Relaxed structures: Fe5Al2

One point defect at a time was put into Fe5Al2: Al vacancy; Fe vacancy (site 2 of 3); C interstitial. The perfect cell has 28 atoms. Its lattice was held, and the atoms relaxed.

Fe5Al2 (R-3m), spin-polarized, relaxed in r2SCAN:
{"group": "R-3m", "cell": {"a": 4.096, "c": 17.592}, "sites": [["Al", "6c", 0, 0, 0.4249], ["Fe", "3a", 0, 0, 0], ["Fe", "6c", 0, 0, 0.1472], ["Fe", "6c", 0, 0, 0.2849]]}

A neutral Al vacancy in Fe5Al2 (R-3m), 28-atom cell, spin-polarized, relaxed in r2SCAN:
{"group": "R3m", "cell": {"a": 8.193, "c": 17.592}, "sites": [["Al", "3a", 0, 0, 0.561], ["Al", "9b", 0.1669, 0.3339, 0.9101], ["Al", "9b", 0.1688, 0.3377, 0.757], ["Fe", "3a", 0, 0, 0.0002], ["Fe", "3a", 0, 0, 0.1489], ["Fe", "3a", 0, 0, 0.2991], ["Fe", "3a", 0, 0, 0.7135], ["Fe", "3a", 0, 0, 0.8531], ["Fe", "9b", 0.0035, 0.5017, 0.2823], ["Fe", "9b", 0.0058, 0.5029, 0.1447], ["Fe", "9b", 0.0074, 0.5037, 0.8549], ["Fe", "9b", 0.1726, 0.3452, 0.3315], ["Fe", "9b", 0.1837, 0.3674, 0.0527]]}

A neutral Al vacancy in Fe5Al2 (R-3m), 28-atom cell, spin-polarized, relaxed in PBEsol:
{"group": "R3m", "cell": {"a": 8.035, "c": 17.372}, "sites": [["Al", "3a", 0, 0, 0.0609], ["Al", "9b", 0.1679, 0.3358, 0.4103], ["Al", "9b", 0.1689, 0.3378, 0.2569], ["Fe", "3a", 0, 0, 0.2117], ["Fe", "3a", 0, 0, 0.3513], ["Fe", "3a", 0, 0, 0.5008], ["Fe", "3a", 0, 0, 0.6503], ["Fe", "3a", 0, 0, 0.8054], ["Fe", "9b", 0.0026, 0.5013, 0.7829], ["Fe", "9b", 0.0067, 0.5034, 0.3543], ["Fe", "9b", 0.0086, 0.5043, 0.6436], ["Fe", "9b", 0.1718, 0.3436, 0.8315], ["Fe", "9b", 0.1809, 0.3618, 0.5521]]}

A neutral Fe vacancy (site 2 of 3) in Fe5Al2 (R-3m), 28-atom cell, spin-polarized, relaxed in r2SCAN:
{"group": "R3m", "cell": {"a": 8.193, "c": 17.592}, "sites": [["Al", "3a", 0, 0, 0.422], ["Al", "3a", 0, 0, 0.5728], ["Al", "9b", 0.0112, 0.5056, 0.5763], ["Al", "9b", 0.1721, 0.3442, 0.7605], ["Fe", "3a", 0, 0, 0.0033], ["Fe", "3a", 0, 0, 0.2757], ["Fe", "3a", 0, 0, 0.7141], ["Fe", "3a", 0, 0, 0.8507], ["Fe", "9b", 0.0008, 0.5004, 0.9996], ["Fe", "9b", 0.0014, 0.5007, 0.1477], ["Fe", "9b", 0.0018, 0.5009, 0.2873], ["Fe", "9b", 0.0167, 0.5084, 0.8525], ["Fe", "9b", 0.1691, 0.3382, 0.0473]]}

A neutral Fe vacancy (site 2 of 3) in Fe5Al2 (R-3m), 28-atom cell, spin-polarized, relaxed in PBEsol:
{"group": "R3m", "cell": {"a": 8.035, "c": 17.372}, "sites": [["Al", "3a", 0, 0, 0.4223], ["Al", "3a", 0, 0, 0.5739], ["Al", "9b", 0.0065, 0.5033, 0.5764], ["Al", "9b", 0.1755, 0.351, 0.7606], ["Fe", "3a", 0, 0, 0.0012], ["Fe", "3a", 0, 0, 0.2785], ["Fe", "3a", 0, 0, 0.7157], ["Fe", "3a", 0, 0, 0.852], ["Fe", "9b", 0.0003, 0.5002, 0.9995], ["Fe", "9b", 0.0004, 0.5002, 0.1475], ["Fe", "9b", 0.0018, 0.5009, 0.2872], ["Fe", "9b", 0.0093, 0.5046, 0.8517], ["Fe", "9b", 0.1689, 0.3379, 0.0466]]}

A neutral C interstitial in Fe5Al2 (R-3m), 28-atom cell, spin-polarized, relaxed in r2SCAN:
29
Lattice="-4.0965 -2.3651 5.8641 4.0965 -2.3651 5.8641 0 4.7302 5.8641" pbc="T T T"
Fe 0.093 -0.054 2.567
Al -2.022 -1.202 4.289
Al 2.037 -1.176 4.303
Al 0.03 2.353 4.289
Fe 0.037 -0.021 4.997
Fe 3.851 -2.224 5.677
Fe -1.961 1.132 5.912
Fe -2.054 -1.315 6.768
Fe 2.036 -1.176 6.76
Fe 0.112 2.437 6.768
Al -0.017 0.01 7.46
Fe 0.086 -2.333 8.495
Fe 2.064 1.092 8.495
Fe -2.014 1.163 8.53
Fe -2.005 -1.189 9.184
Fe 2.126 -1.227 9.176
Fe 0.027 2.331 9.184
Al 0.011 -0.006 10.101
Fe 0.034 -2.334 10.891
Fe 2.039 1.138 10.891
Fe -2.067 1.194 11.009
Fe -2.012 -1.205 11.757
Fe 0.038 2.345 11.757
Fe 0.145 -0.084 12.527
C -3.121 1.802 12.586
Al 0.028 -2.386 13.366
Al 2.081 1.168 13.366
Al -1.685 0.973 13.514
Fe 0.037 -0.021 15.004

A neutral C interstitial in Fe5Al2 (R-3m), 28-atom cell, spin-polarized, relaxed in PBEsol:
29
Lattice="-4.0175 -2.3195 5.7907 4.0175 -2.3195 5.7907 0 4.639 5.7907" pbc="T T T"
Fe 0.106 -0.061 2.509
Al -1.974 -1.181 4.241
Al 0.036 2.3 4.241
Al 1.979 -1.143 4.251
Fe 0.024 -0.014 4.963
Fe 3.77 -2.177 5.602
Fe -1.928 1.113 5.827
Fe -2.017 -1.297 6.683
Fe 1.981 -1.144 6.683
Fe 0.115 2.395 6.683
Al -0.033 0.019 7.373
Fe 0.095 -2.281 8.389
Fe -1.989 1.149 8.415
Fe 2.023 1.059 8.389
Fe -1.965 -1.165 9.071
Fe 2.091 -1.207 9.075
Fe 0.027 2.285 9.071
Al -0.01 0.006 9.987
Fe 0.034 -2.283 10.744
Fe 1.994 1.112 10.744
Fe -2.028 1.171 10.881
Fe -1.966 -1.19 11.605
Fe 0.048 2.298 11.605
Fe 0.15 -0.087 12.377
C -3.057 1.765 12.405
Al 0.036 -2.346 13.193
Al 2.05 1.142 13.193
Al -1.639 0.946 13.348
Fe 0.04 -0.023 14.827
